Relaxed surfaces of Sr2Zn3PtYK (P-3m1)

Miller indices refer to the conventional cell with roughly a = 4.4 Å, c = 30.4 Å. A slab's termination, or an adsorbate's site, needn't be the most stable one. Unless it was free, the lattice is the bulk crystal's, which may come from another functional.

A (0001) slab (2 K, 2 Pt, 4 Sr, 2 Y and 6 Zn atoms), relaxed in r2SCAN+rVV10:
16
Lattice="4.4308 0 0 -2.2154 3.8372 0 0 0 42.3098" pbc="T T F"
Sr 0 2.558 7.85
Pt 0 0 9.799
Zn 2.215 1.279 9.833
Y 0 2.558 11.457
Zn 0 0 13.131
Zn 2.215 1.279 13.182
Sr 0 2.558 15.261
K 2.215 1.279 19.149
K 0 2.558 23.161
Sr 2.215 1.279 27.049
Zn 0 2.558 29.128
Zn 0 0 29.178
Y 2.215 1.279 30.853
Pt 0 0 32.51
Zn 0 2.558 32.477
Sr 2.215 1.279 34.46

A (10-12) slab (10 K, 10 Pt, 20 Sr, 10 Y and 30 Zn atoms), relaxed in r2SCAN+rVV10:
80
Lattice="4.4308 0 0 0 31.5663 0 0 0 34.716" pbc="T T F"
Zn 0 3.693 8.16
Sr 2.215 21.134 8.173
Zn 0 6.239 8.816
K 2.215 16.702 9.058
Y 2.215 24.745 9.347
Pt 2.215 3.285 9.384
K 0 12.185 9.631
Sr 0 0.812 9.736
Zn 0 22.778 9.809
Zn 2.215 5.956 9.904
Sr 2.215 28.29 10.279
Pt 0 25.982 10.759
Y 0 4.161 11.096
Zn 2.215 22.363 11.096
Sr 0 7.973 11.534
Zn 2.215 2.134 11.617
Sr 0 19.997 11.739
Zn 2.215 25.672 12.08
Zn 2.215 5.802 12.511
Y 0 23.712 12.752
Pt 0 1.94 12.885
K 0 15.599 12.981
Zn 2.215 21.722 13.557
K 2.215 11.383 13.709
Sr 2.215 31.256 13.674
Zn 0 5.469 13.777
Sr 0 27.252 13.853
Y 2.215 3.348 14.438
Pt 2.215 24.869 14.472
Zn 0 21.334 14.768
Zn 0 1.468 15.38
Sr 2.215 7.092 15.491
Sr 2.215 18.997 15.516
Zn 0 24.552 15.679
Zn 0 4.706 16.189
Y 2.215 22.639 16.463
Pt 2.215 1.241 16.606
K 2.215 14.594 16.947
Zn 0 20.749 17.325
Sr 0 30.387 17.291
Zn 2.215 4.287 17.391
Sr 2.215 26.216 17.425
K 0 10.442 17.769
Pt 0 23.795 18.11
Y 0 2.397 18.253
Zn 2.215 20.33 18.527
Zn 2.215 0.484 19.037
Sr 0 6.039 19.2
Sr 0 17.944 19.225
Zn 2.215 23.568 19.336
Zn 2.215 3.702 19.948
Pt 0 0.167 20.244
Y 0 21.688 20.278
Zn 2.215 19.567 20.939
Sr 2.215 29.351 20.863
K 0 13.653 21.007
Sr 0 25.347 21.042
Zn 0 3.314 21.159
K 2.215 9.437 21.735
Pt 2.215 23.096 21.831
Y 2.215 1.324 21.964
Zn 0 19.234 22.205
Zn 0 30.93 22.636
Sr 2.215 5.04 22.977
Zn 0 22.902 23.099
Sr 2.215 17.063 23.182
Zn 0 2.673 23.62
Y 2.215 20.875 23.62
Pt 2.215 30.621 23.957
Sr 0 28.313 24.437
Zn 0 19.081 24.812
Zn 2.215 2.258 24.907
Sr 2.215 24.224 24.98
K 2.215 12.851 25.085
Pt 0 21.751 25.332
Y 0 0.291 25.369
K 0 8.334 25.658
Zn 2.215 18.797 25.9
Sr 0 3.902 26.543
Zn 2.215 21.344 26.556

A (11-20) slab (10 K, 10 Pt, 20 Sr, 10 Y and 30 Zn atoms), relaxed in r2SCAN+rVV10 with the first 16 atoms held:
80
Lattice="7.6743 0 0 0 30.6192 0 0 0 24.4215" pbc="T T F"
Sr 2.558 1.935 12.211
Pt 0 4.038 12.211
Zn 5.116 3.981 12.211
Y 2.558 5.615 12.211
Zn 0 7.281 12.211
Zn 5.116 7.352 12.211
Sr 2.558 9.419 12.211
K 5.116 13.306 12.211
K 2.558 17.313 12.211
Sr 5.116 21.2 12.211
Zn 0 23.339 12.211
Zn 2.558 23.267 12.211
Y 5.116 25.005 12.211
Pt 0 26.581 12.211
Zn 2.558 26.639 12.211
Sr 5.116 28.685 12.211
K 5.417 13.134 7.234
K 2.257 17.485 7.234
Zn 5.181 4.362 7.666
Zn 7.552 7.045 7.736
Sr 2.49 9.259 7.676
Sr 5.185 21.36 7.676
Zn 0.123 23.574 7.736
Zn 2.493 26.257 7.666
Zn 5.075 7.143 7.759
Zn 2.599 23.476 7.759
Sr 2.505 1.986 7.887
Sr 5.169 28.633 7.887
Pt 0.016 4.26 7.967
Y 2.468 5.637 7.964
Y 5.206 24.982 7.964
Pt 7.659 26.359 7.967
K 1.489 13.316 9.761
K 6.186 17.303 9.761
Sr 6.347 1.974 9.914
Pt 3.861 4.044 9.92
Sr 6.361 9.402 9.854
Sr 1.314 21.218 9.854
Pt 3.814 26.575 9.92
Sr 1.328 28.645 9.914
Zn 3.82 7.315 9.995
Zn 1.27 7.446 10.001
Zn 6.405 23.173 10.001
Zn 3.854 23.304 9.995
Zn 1.301 3.89 10.063
Y 6.432 5.616 10.118
Y 1.242 25.004 10.118
Zn 6.373 26.729 10.063
Y 6.432 5.616 14.303
Y 1.242 25.004 14.303
Zn 1.301 3.89 14.358
Zn 3.82 7.315 14.426
Zn 1.27 7.446 14.421
Zn 6.405 23.173 14.421
Zn 3.854 23.304 14.426
Zn 6.373 26.729 14.358
Sr 6.347 1.974 14.507
Pt 3.861 4.044 14.502
Pt 3.814 26.575 14.502
Sr 1.328 28.645 14.507
Sr 6.361 9.402 14.568
Sr 1.314 21.218 14.568
K 1.489 13.316 14.66
K 6.186 17.303 14.66
Sr 2.505 1.986 16.534
Pt 0.016 4.26 16.454
Y 2.468 5.637 16.457
Y 5.206 24.982 16.457
Pt 7.659 26.359 16.454
Sr 5.169 28.633 16.534
Zn 7.552 7.045 16.686
Zn 5.075 7.143 16.663
Sr 2.49 9.259 16.745
Sr 5.185 21.36 16.745
Zn 2.599 23.476 16.663
Zn 0.123 23.574 16.686
Zn 5.181 4.362 16.756
Zn 2.493 26.257 16.756
K 5.417 13.134 17.187
K 2.257 17.485 17.187

A (11-27) slab (12 K, 12 Pt, 24 Sr, 12 Y and 36 Zn atoms), relaxed in r2SCAN+rVV10 with the first 46 atoms held:
96
Lattice="7.6743 0 0 3.8372 34.3224 0 0 0 29.6226" pbc="T T F"
Zn 3.837 5.494 12.172
Zn 1.279 5.558 12.204
Y 8.953 25.31 12.274
Sr 5.116 20.915 12.532
Zn 5.116 1.549 12.657
Pt 7.674 1.6 12.683
K 6.395 16.446 12.752
K 5.116 11.871 12.918
Pt 3.837 26.716 12.987
Zn 6.395 26.767 13.013
Sr 6.395 7.402 13.138
Y 2.558 3.007 13.395
Zn 2.558 22.759 13.466
Zn 7.674 22.822 13.498
Sr 10.232 33.045 13.709
Sr 8.953 28.593 13.937
Zn 7.674 4.493 14.148
Zn 5.116 4.557 14.18
Y 5.116 24.309 14.251
Sr 8.953 19.914 14.508
Zn 1.279 0.548 14.633
Pt 3.837 0.599 14.659
K 2.558 15.445 14.728
K 1.279 10.87 14.894
Pt 7.674 25.715 14.963
Zn 10.232 25.766 14.989
Sr 2.558 6.401 15.114
Y 6.395 2.006 15.372
Zn 6.395 21.758 15.442
Zn 3.837 21.821 15.474
Sr 6.395 32.044 15.685
Sr 5.116 27.592 15.913
Zn 3.837 3.492 16.125
Zn 1.279 3.556 16.157
Y 8.953 23.308 16.227
Sr 5.116 18.913 16.485
Pt 3.837 33.921 16.636
Zn 8.953 33.87 16.61
K 6.395 14.444 16.705
K 5.116 9.869 16.871
Pt 3.837 24.714 16.94
Zn 6.395 24.765 16.965
Sr 6.395 5.4 17.091
Y 2.558 1.005 17.348
Zn 2.558 20.757 17.418
Zn 7.674 20.82 17.451
Sr 2.525 1.871 7.866
K 6.227 18.786 8.517
Sr 5.139 23.193 8.566
K 5.118 14.137 8.742
Zn 5.232 3.966 8.761
Pt 7.734 3.662 8.979
Y 2.506 4.949 9.585
Zn 10.238 25.019 9.552
Zn 7.744 25.092 9.582
Sr 6.409 0.858 9.725
Zn 7.571 6.265 10.081
Zn 5.102 6.365 10.122
Y 5.149 26.265 10.42
Sr 8.96 22.036 10.451
Pt 3.907 2.578 10.563
K 2.433 17.566 10.565
Zn 1.345 2.429 10.71
K 8.933 12.951 10.829
Zn 10.209 27.666 10.863
Sr 2.514 8.312 11.028
Pt 7.691 27.446 11.005
Y 6.438 3.935 11.527
Zn 6.395 23.744 11.469
Zn 3.833 23.828 11.506
Sr 6.43 34.043 11.778
Sr 5.208 29.541 12.032
Sr 10.135 31.105 17.603
Sr 8.913 26.596 17.842
Zn 7.687 2.501 18.115
Y 5.071 22.383 18.09
Zn 5.125 2.595 18.164
Sr 9.007 18.011 18.565
Pt 7.665 33.207 18.626
Zn 5.146 32.973 18.757
K 2.559 13.34 18.897
Zn 10.162 23.893 18.914
Sr 2.567 4.283 19.137
Pt 7.599 23.741 19.064
Y 6.375 0.068 19.204
K 1.275 8.589 19.203
Zn 6.41 19.946 19.493
Zn 3.944 20.056 19.545
Sr 5.099 25.458 19.899
Zn 3.785 1.266 20.037
Y 9.004 21.37 20.034
Zn 1.293 1.329 20.071
Pt 3.772 22.651 20.641
Zn 6.275 22.333 20.854
Sr 6.416 3.174 21.022
Sr 8.977 24.453 21.756

A (11-26) slab (12 K, 12 Pt, 24 Sr, 12 Y and 36 Zn atoms), relaxed in r2SCAN+rVV10 with the first 40 atoms held:
96
Lattice="7.6743 0 0 0 33.38 0 0 0 29.1581" pbc="T T F"
K 2.558 12.352 12.329
Sr 6.395 28.979 12.301
Zn 0 1.385 12.398
Zn 5.116 1.451 12.426
Zn 6.395 18.696 12.667
Zn 3.837 18.762 12.696
K 1.279 7.795 12.765
Sr 5.116 24.548 12.793
Zn 1.279 30.856 13.116
Pt 3.837 30.908 13.139
Sr 2.558 3.347 13.249
Y 1.279 20.29 13.359
Y 6.395 32.355 13.767
Sr 5.116 15.918 13.876
Pt 3.837 21.736 13.987
Zn 6.395 21.789 14.01
Sr 2.558 28.097 14.333
Zn 3.837 0.503 14.43
K 6.395 11.47 14.361
Zn 1.279 0.569 14.459
Zn 2.558 17.814 14.7
Zn 0 17.88 14.728
K 5.116 6.913 14.797
Sr 1.279 23.666 14.825
Zn 5.116 29.974 15.148
Pt 0 30.026 15.171
Sr 6.395 2.465 15.282
Y 5.116 19.408 15.391
Y 2.558 31.473 15.799
Sr 1.279 15.036 15.909
Pt 0 20.854 16.019
Zn 2.558 20.907 16.042
K 2.558 10.588 16.393
Sr 6.395 27.215 16.366
Zn 0 33.001 16.462
Zn 5.116 33.067 16.491
Zn 6.395 16.932 16.732
K 1.279 6.03 16.829
Zn 3.837 16.997 16.76
Sr 5.116 22.783 16.857
Sr 1.263 18.828 7.8
Sr 6.392 30.824 8.357
Zn 6.394 20.735 8.682
Zn 3.914 20.79 8.718
Zn 1.387 33.021 9.074
Pt 3.891 32.756 9.318
Y 1.328 22.015 9.465
Sr 5.114 17.822 9.734
Zn 6.314 23.345 9.723
Y 6.342 0.681 9.834
K 6.376 13.493 9.922
Pt 3.806 23.251 10.013
Zn 3.733 2.022 10.256
Zn 1.263 2.129 10.3
Sr 2.549 29.945 10.264
K 5.116 8.766 10.507
Zn 2.543 19.524 10.611
Zn 7.648 19.656 10.663
Sr 1.336 25.408 10.799
Pt 0.063 31.782 10.983
Sr 6.344 4.118 11.114
Zn 5.17 31.629 11.117
Y 5.064 21.167 11.447
Sr 1.278 16.782 11.815
Y 2.601 33.171 11.844
Pt 7.626 22.677 11.887
Zn 2.514 22.755 12.082
Zn 1.324 29.01 17.075
Y 1.238 18.59 17.319
Pt 3.886 29.094 17.272
Sr 2.554 1.598 17.359
Y 6.447 30.598 17.711
Zn 6.343 20.129 18.04
Sr 5.159 14.26 18.074
Pt 3.778 19.976 18.171
Sr 2.509 26.348 18.345
K 6.411 9.645 18.549
Zn 3.855 32.091 18.498
Zn 1.285 32.212 18.54
Zn 2.574 16.258 18.864
Zn 0.101 16.358 18.902
Sr 1.29 21.819 18.892
K 5.26 5.039 19.09
Pt 0.025 28.495 19.136
Y 5.169 17.7 19.327
Zn 5.193 28.416 19.439
Sr 6.379 0.557 19.463
Y 2.497 29.729 19.695
Pt 7.622 19.013 19.842
Zn 2.451 18.758 20.09
Zn 7.577 30.925 20.449
Zn 5.096 31.003 20.482
K 2.545 8.542 20.691
Sr 5.124 20.934 20.8
K 1.457 3.913 21.218
Sr 2.526 32.882 21.4

A (11-26) slab (12 K, 12 Pt, 24 Sr, 12 Y and 36 Zn atoms), relaxed in r2SCAN+rVV10 with the first 48 atoms held:
96
Lattice="7.6743 0 0 0 33.38 0 0 0 30.2764" pbc="T T F"
Zn 2.558 23.107 12.21
Zn 0 23.173 12.239
K 5.116 12.206 12.308
Sr 1.279 28.959 12.336
Pt 0 1.939 12.682
Zn 5.116 1.887 12.659
Sr 6.395 7.758 12.793
Y 5.116 24.701 12.902
Y 2.558 3.386 13.31
Sr 1.279 20.329 13.42
Pt 0 26.147 13.53
Zn 2.558 26.2 13.553
K 2.558 15.881 13.904
Sr 6.395 32.508 13.876
Zn 0 4.914 13.973
Zn 5.116 4.98 14.002
Zn 6.395 22.225 14.243
K 1.279 11.323 14.34
Zn 3.837 22.291 14.271
Sr 5.116 28.076 14.368
Zn 1.279 1.005 14.691
Pt 3.837 1.057 14.714
Sr 2.558 6.876 14.825
Y 1.279 23.819 14.935
Y 6.395 2.504 15.342
Sr 5.116 19.447 15.452
Pt 3.837 25.265 15.562
Zn 6.395 25.318 15.585
K 6.395 14.999 15.936
Sr 2.558 31.626 15.909
Zn 3.837 4.032 16.005
Zn 1.279 4.098 16.034
Zn 2.558 21.343 16.275
Zn 0 21.408 16.303
K 5.116 10.441 16.373
Sr 1.279 27.194 16.4
Zn 5.116 0.123 16.723
Pt 0 0.175 16.746
Sr 6.395 5.994 16.857
Y 5.116 22.936 16.967
Y 2.558 1.622 17.374
Sr 1.279 18.565 17.484
Pt 0 24.383 17.595
Zn 2.558 24.435 17.617
Sr 6.395 30.744 17.941
Zn 0 3.15 18.037
K 2.558 14.117 17.968
Zn 5.116 3.215 18.066
Sr 2.538 1.958 7.848
Zn 5.237 4.113 8.657
Pt 0.071 3.809 8.886
Sr 1.308 22.366 9.339
Y 2.513 5.104 9.467
K 2.379 17.962 9.545
Sr 6.412 1.03 9.768
Zn 7.576 6.458 9.827
Zn 5.106 6.567 9.869
K 1.278 13.231 10.045
Zn 6.403 24.241 10.21
Zn 3.906 24.333 10.232
Pt 3.912 2.782 10.507
Zn 1.348 2.62 10.657
Sr 2.513 8.577 10.653
Y 1.309 25.547 11.001
Sr 5.121 21.326 11.278
Zn 6.361 26.956 11.335
Y 6.452 4.21 11.405
Pt 3.845 26.765 11.51
K 6.277 16.86 11.673
Sr 2.601 0.004 11.893
Zn 3.851 5.873 11.99
Zn 1.285 5.96 12.031
Zn 6.389 20.363 18.245
Zn 3.824 20.449 18.286
Sr 5.073 26.318 18.383
K 1.397 9.462 18.604
Pt 3.829 32.938 18.766
Y 1.223 22.112 18.871
Zn 1.313 32.746 18.941
Sr 2.553 4.996 18.999
Y 6.366 0.775 19.275
Sr 5.162 17.746 19.624
Zn 6.327 23.702 19.619
Pt 3.762 23.54 19.77
Zn 3.768 1.99 20.045
Zn 1.272 2.081 20.066
K 6.396 13.091 20.232
Zn 2.568 19.755 20.408
Zn 0.098 19.865 20.45
Sr 1.263 25.293 20.508
K 5.295 8.36 20.731
Y 5.161 21.219 20.809
Sr 6.367 3.956 20.938
Pt 7.604 22.513 21.39
Zn 2.437 22.21 21.619
Sr 5.136 24.365 22.429

A (11-25) slab (10 K, 10 Pt, 20 Sr, 10 Y and 30 Zn atoms), relaxed in r2SCAN+rVV10 with the first 32 atoms held:
80
Lattice="7.6743 0 0 3.8372 32.5612 0 0 0 26.7432" pbc="T T F"
Y 5.116 25.02 11.462
K 5.116 12.513 11.648
Zn 3.837 6.093 11.682
Zn 1.279 6.16 11.706
Sr 2.558 0.312 11.947
Pt 7.674 26.503 11.998
Zn 10.232 26.557 12.017
Sr 8.953 20.689 12.251
Sr 6.395 8.104 12.409
Zn 5.116 2.236 12.643
Pt 7.674 2.29 12.662
Sr 5.116 28.481 12.713
K 2.558 16.28 13.012
Zn 6.395 22.633 12.954
Zn 3.837 22.7 12.978
Y 2.558 3.773 13.198
Y 8.953 24.267 13.545
K 8.953 11.759 13.732
Zn 7.674 5.339 13.765
Zn 5.116 5.406 13.789
Sr 10.232 32.12 14.03
Pt 3.837 25.75 14.081
Zn 6.395 25.803 14.101
Sr 5.116 19.936 14.334
Sr 2.558 7.35 14.493
Zn 1.279 1.482 14.726
Pt 3.837 1.536 14.745
Sr 8.953 27.727 14.797
Zn 10.232 21.879 15.037
K 6.395 15.527 15.095
Zn 7.674 21.947 15.061
Y 6.395 3.019 15.282
Sr 2.537 1.93 7.877
Sr 8.981 22.471 8.041
Zn 5.229 4.131 8.49
K 2.363 18.082 8.521
Pt 7.734 3.895 8.734
Zn 6.4 24.382 8.799
Zn 3.909 24.477 8.801
Y 2.503 5.241 9.182
K 8.953 13.408 9.319
Zn 7.57 6.61 9.495
Y 8.993 25.732 9.504
Zn 5.102 6.723 9.557
Zn 6.36 27.168 9.77
Sr 6.384 1.154 9.865
Pt 3.842 26.992 9.943
Sr 5.124 21.551 10.034
Sr 2.498 8.741 10.229
Pt 3.889 3.03 10.465
Zn 1.331 2.887 10.603
K 6.26 17.124 10.72
Sr 9.05 29.194 10.708
Zn 10.237 23.363 10.848
Zn 7.684 23.455 10.877
Y 6.441 4.469 11.231
Y 5.07 23.57 15.512
Zn 3.828 4.584 15.866
Zn 1.275 4.676 15.895
K 5.251 10.915 16.023
Sr 6.299 31.407 16.036
Zn 10.181 25.153 16.14
Pt 7.622 25.009 16.279
Sr 9.014 19.299 16.514
Sr 6.388 6.488 16.709
Pt 7.669 1.048 16.801
Sr 5.127 26.885 16.878
Zn 5.152 0.871 16.973
Y 2.519 2.307 17.239
Zn 6.41 21.316 17.186
Zn 3.941 21.43 17.248
K 2.559 14.632 17.425
Y 9.008 22.799 17.561
Zn 7.602 3.563 17.943
Zn 5.112 3.658 17.944
Pt 3.777 24.145 18.009
K 1.474 9.957 18.222
Zn 6.282 23.908 18.253
Sr 2.53 5.569 18.703
Sr 8.975 26.11 18.866

A (10-15) slab (8 K, 8 Pt, 16 Sr, 8 Y and 24 Zn atoms), relaxed in r2SCAN+rVV10 with the first 32 atoms held:
64
Lattice="4.4308 0 0 2.2154 36.1335 0 0 0 30.9818" pbc="T T F"
Sr 2.215 26.907 12.725
Zn 4.431 19.857 12.835
Pt 4.431 29.368 12.757
Y 2.215 17.793 13.052
K 2.215 3.805 13.343
Zn 4.431 15.702 13.251
Zn 2.215 32.856 13.434
Sr 4.431 35.286 13.447
Sr 4.431 12.532 14.283
Zn 2.215 14.962 14.297
K 4.431 7.88 14.387
Zn 4.431 32.116 14.479
Y 2.215 30.025 14.679
Zn 4.431 27.961 14.895
Pt 4.431 18.45 14.973
Sr 2.215 20.911 15.006
Sr 4.431 24.869 15.976
Pt 2.215 27.331 16.009
Zn 2.215 17.819 16.087
Y 4.431 15.755 16.303
Zn 2.215 13.665 16.502
K 4.431 1.768 16.595
Zn 4.431 30.818 16.685
Sr 2.215 33.249 16.699
Sr 2.215 10.494 17.535
Zn 4.431 12.925 17.548
K 2.215 5.842 17.639
Zn 2.215 30.079 17.731
Y 4.431 27.988 17.93
Zn 2.215 25.924 18.146
Pt 2.215 16.413 18.224
Sr 4.431 18.874 18.257
Sr 4.431 16.653 7.922
Zn 4.431 32.462 8.682
Sr 4.431 29.239 9.373
Pt 2.215 31.595 9.689
Zn 2.215 17.776 9.946
K 4.431 6.106 10.005
Y 4.431 19.794 9.964
Zn 4.431 34.689 10.193
K 2.215 10.173 10.819
Sr 2.215 14.586 11.041
Zn 4.431 17.016 11.057
Zn 2.215 34.022 11.087
Zn 2.215 29.916 11.597
Y 4.431 31.977 11.56
Pt 2.215 20.554 11.659
Sr 4.431 22.908 11.857
Sr 2.215 22.873 19.125
Pt 4.431 25.227 19.323
Y 2.215 13.803 19.422
Zn 4.431 15.865 19.385
Zn 4.431 11.759 19.895
Zn 2.215 28.765 19.925
Sr 4.431 31.194 19.941
K 4.431 35.607 20.163
Zn 2.215 11.092 20.789
K 4.431 3.541 20.977
Y 2.215 25.987 21.018
Zn 4.431 28.004 21.035
Pt 4.431 14.185 21.293
Sr 2.215 16.542 21.608
Zn 2.215 13.319 22.3
Sr 2.215 29.128 23.059

A (0001) slab (2 K, 2 Pt, 4 Sr, 2 Y and 6 Zn atoms), relaxed in r2SCAN+rVV10:
16
Lattice="4.4308 0 0 -2.2154 3.8372 0 0 0 42.1724" pbc="T T F"
K 0 2.558 7.841
Sr 2.215 1.279 11.655
Zn 0 2.558 13.732
Zn 0 0 13.799
Y 2.215 1.279 15.472
Pt 0 0 17.047
Zn 0 2.558 17.113
Sr 2.215 1.279 19.157
Sr 0 2.558 23.015
Pt 0 0 25.125
Zn 2.215 1.279 25.059
Y 0 2.558 26.701
Zn 0 0 28.373
Zn 2.215 1.279 28.441
Sr 0 2.558 30.517
K 2.215 1.279 34.331

A (01-15) slab (8 K, 8 Pt, 16 Sr, 8 Y and 24 Zn atoms), relaxed in r2SCAN+rVV10 with the first 40 atoms held:
64
Lattice="4.4308 0 0 -2.2154 36.1335 0 0 0 31.931" pbc="T T F"
Pt 2.215 35.48 12.196
Y 2.215 1.362 12.442
Zn 0 3.514 12.604
K 2.215 10.596 12.694
K 2.215 15.35 12.734
Zn 0 22.433 12.824
Y 2.215 24.584 12.986
Pt 0 26.6 13.232
Zn 2.215 4.132 13.726
Sr 0 6.623 13.674
Zn 2.215 27.327 14.286
Sr 0 29.74 14.283
Zn 0 0.657 14.394
Sr 0 34.377 14.396
Sr 2.215 21.36 15.006
Zn 0 23.852 14.954
Pt 2.215 1.384 15.447
Y 0 3.4 15.694
Zn 2.215 5.551 15.855
K 0 12.634 15.945
K 0 17.387 15.986
Zn 2.215 24.47 16.076
Y 0 26.622 16.237
Pt 2.215 28.637 16.484
Sr 2.215 8.661 16.925
Zn 0 6.17 16.977
Zn 0 29.365 17.537
Sr 2.215 31.778 17.535
Sr 0 0.281 17.648
Zn 2.215 2.694 17.645
Zn 2.215 25.889 18.206
Sr 0 23.398 18.257
Pt 0 3.422 18.699
Y 2.215 5.437 18.945
Zn 0 7.589 19.107
K 2.215 14.671 19.197
K 2.215 19.425 19.237
Zn 0 26.508 19.327
Y 2.215 28.659 19.489
Pt 0 30.675 19.735
Sr 0 25.675 7.908
Zn 2.215 1.059 9.574
Y 0 22.692 9.882
Pt 2.215 24.6 9.874
Sr 2.215 4.322 10.373
Zn 0 1.732 10.498
Zn 0 25.323 11.047
Sr 2.215 27.642 11.074
Zn 0 34.866 11.094
Zn 2.215 21.762 11.675
Sr 0 19.405 11.776
Zn 2.215 8.266 20.25
Sr 0 10.635 20.183
Zn 2.215 31.287 20.836
Sr 2.215 2.379 20.861
Zn 0 4.702 20.881
Zn 0 28.317 21.431
Sr 2.215 25.699 21.592
Y 0 7.331 22.043
Pt 2.215 5.419 22.053
Zn 2.215 28.982 22.358
K 0 16.963 22.589
K 0 21.695 22.609
Sr 0 4.347 24.02

A (11-24) slab (10 K, 10 Pt, 20 Sr, 10 Y and 30 Zn atoms), relaxed in r2SCAN+rVV10 with the first 32 atoms held:
80
Lattice="7.6743 0 0 0 31.8757 0 0 0 27.1812" pbc="T T F"
Zn 1.279 0.744 11.505
Pt 3.837 0.799 11.521
Y 6.395 2.314 11.959
K 5.116 10.318 11.97
Sr 1.279 18.517 12.036
Sr 5.116 26.322 11.989
Zn 3.837 3.914 12.423
Zn 1.279 3.983 12.442
Zn 6.395 20.502 12.611
Zn 3.837 20.571 12.631
Sr 6.395 5.968 13.017
K 2.558 14.167 13.084
Y 1.279 22.171 13.094
Sr 2.558 30.039 13.064
Pt 3.837 23.686 13.532
Zn 6.395 23.741 13.548
Zn 5.116 0.128 13.633
Pt 0 0.183 13.649
Y 2.558 1.698 14.087
K 1.279 9.702 14.098
Sr 1.279 25.706 14.117
Sr 5.116 17.901 14.164
Zn 0 3.298 14.551
Zn 5.116 3.367 14.571
Zn 2.558 19.886 14.739
Zn 0 19.955 14.759
Sr 2.558 5.353 15.145
K 6.395 13.551 15.212
Y 5.116 21.555 15.222
Sr 6.395 29.423 15.192
Pt 0 23.07 15.66
Zn 2.558 23.125 15.676
Sr 1.315 20.063 7.726
Zn 6.417 22.031 8.404
Zn 3.939 22.119 8.398
K 2.36 15.702 8.494
Sr 2.452 31.326 8.947
Y 1.354 23.393 9.022
Zn 6.321 24.727 9.112
Zn 5.154 1.611 9.331
Pt 3.815 24.706 9.41
Pt 0.002 1.594 9.568
K 1.279 11.078 9.59
Sr 5.128 19.261 9.765
Y 2.513 2.921 9.963
Sr 1.328 26.937 9.956
Zn 7.595 4.348 10.181
Zn 5.11 4.445 10.24
Zn 2.558 21.088 10.471
Zn 7.671 21.207 10.498
K 6.252 14.868 10.741
Sr 2.507 6.475 10.801
Sr 6.382 30.718 10.934
Y 5.064 22.794 11.088
Pt 7.635 24.338 11.345
Zn 2.521 24.448 11.521
Zn 1.316 31.297 15.66
Pt 3.877 31.407 15.836
Y 6.448 1.076 16.093
Sr 5.13 25.027 16.247
K 5.26 9.002 16.44
Sr 1.331 17.394 16.38
Zn 3.841 2.663 16.683
Zn 1.279 2.781 16.71
Zn 6.402 19.424 16.941
Zn 3.916 19.521 17
Y 1.324 20.948 17.218
Sr 2.509 28.808 17.226
Sr 6.384 4.609 17.416
K 2.558 12.791 17.591
Pt 3.835 22.276 17.614
Zn 6.357 22.258 17.85
Pt 0.022 31.039 17.771
Zn 5.19 31.018 18.069
Y 2.484 0.477 18.159
Sr 1.385 24.419 18.234
K 1.478 8.167 18.688
Zn 5.095 1.838 18.777
Zn 7.573 1.751 18.783
Sr 2.522 3.806 19.455

A (11-23) slab (10 K, 10 Pt, 20 Sr, 10 Y and 30 Zn atoms), relaxed in r2SCAN+rVV10 with the first 31 atoms held:
80
Lattice="7.6743 0 0 3.8372 31.3322 0 0 0 26.8754" pbc="T T F"
Zn 7.674 5.235 11.322
Zn 5.116 5.305 11.338
Sr 5.116 27.092 11.533
Sr 2.558 7.325 11.776
Sr 8.953 19.308 12.11
Sr 10.232 30.873 12.353
Zn 6.395 21.328 12.548
K 5.116 11.124 12.6
Zn 3.837 21.398 12.564
Zn 1.279 1.54 12.787
Pt 3.837 1.596 12.799
Y 8.953 23.026 12.917
Y 6.395 3.137 13.134
Pt 3.837 24.567 13.251
Zn 6.395 24.623 13.264
Zn 1.279 4.835 13.502
Zn 3.837 4.765 13.487
K 2.558 15.039 13.45
Sr 8.953 26.622 13.698
Sr 6.395 6.855 13.941
Sr 5.116 18.838 14.275
Sr 6.395 30.403 14.518
Zn 2.558 20.858 14.713
Zn 7.674 20.928 14.729
K 8.953 10.654 14.765
Zn 5.116 1.071 14.952
Pt 7.674 1.126 14.964
Y 5.116 22.556 15.082
Y 2.558 2.667 15.299
Pt 7.674 24.097 15.416
Zn 10.232 24.153 15.429
Sr 8.991 20.553 7.708
Sr 6.335 0.532 8.158
Zn 3.939 22.648 8.24
Zn 6.417 22.562 8.25
Zn 1.39 2.858 8.415
Pt 3.892 2.673 8.692
K 2.396 16.251 8.783
Y 9.028 23.964 8.773
Zn 6.321 25.305 8.772
Y 6.338 4.062 8.957
Zn 3.731 5.467 9.078
Zn 1.263 5.595 9.128
Pt 3.815 25.301 9.069
Sr 6.325 7.648 9.531
Sr 9.008 27.563 9.46
Sr 5.131 19.885 9.802
K 1.464 11.513 10.006
Sr 2.563 0.072 10.167
Zn 10.234 21.76 10.373
Zn 7.671 21.882 10.393
Pt 7.727 2.081 10.531
Zn 5.167 1.943 10.688
Y 5.065 23.51 10.874
Pt 7.637 25.071 11.026
Y 2.605 3.568 11.084
K 6.304 15.526 11.107
Zn 10.197 25.191 11.194
Zn 7.672 4.298 15.68
Zn 5.116 4.382 15.689
K 6.29 14.681 15.801
Sr 5.129 26.096 15.873
Sr 2.55 6.315 16.23
Sr 9.022 18.477 16.529
Sr 10.082 29.965 16.652
Zn 6.404 20.539 16.936
Zn 3.917 20.655 16.997
Pt 3.832 0.875 17.073
Y 8.996 22.088 17.116
Zn 1.297 0.654 17.193
K 5.32 10.062 17.263
Y 6.37 2.209 17.359
Pt 3.834 23.44 17.421
Zn 6.355 23.441 17.659
Zn 3.802 3.63 17.84
Zn 1.284 3.704 17.874
Sr 9.055 25.619 17.89
K 2.416 13.891 18.04
Sr 6.369 5.638 18.366
K 2.682 1.509 20.129
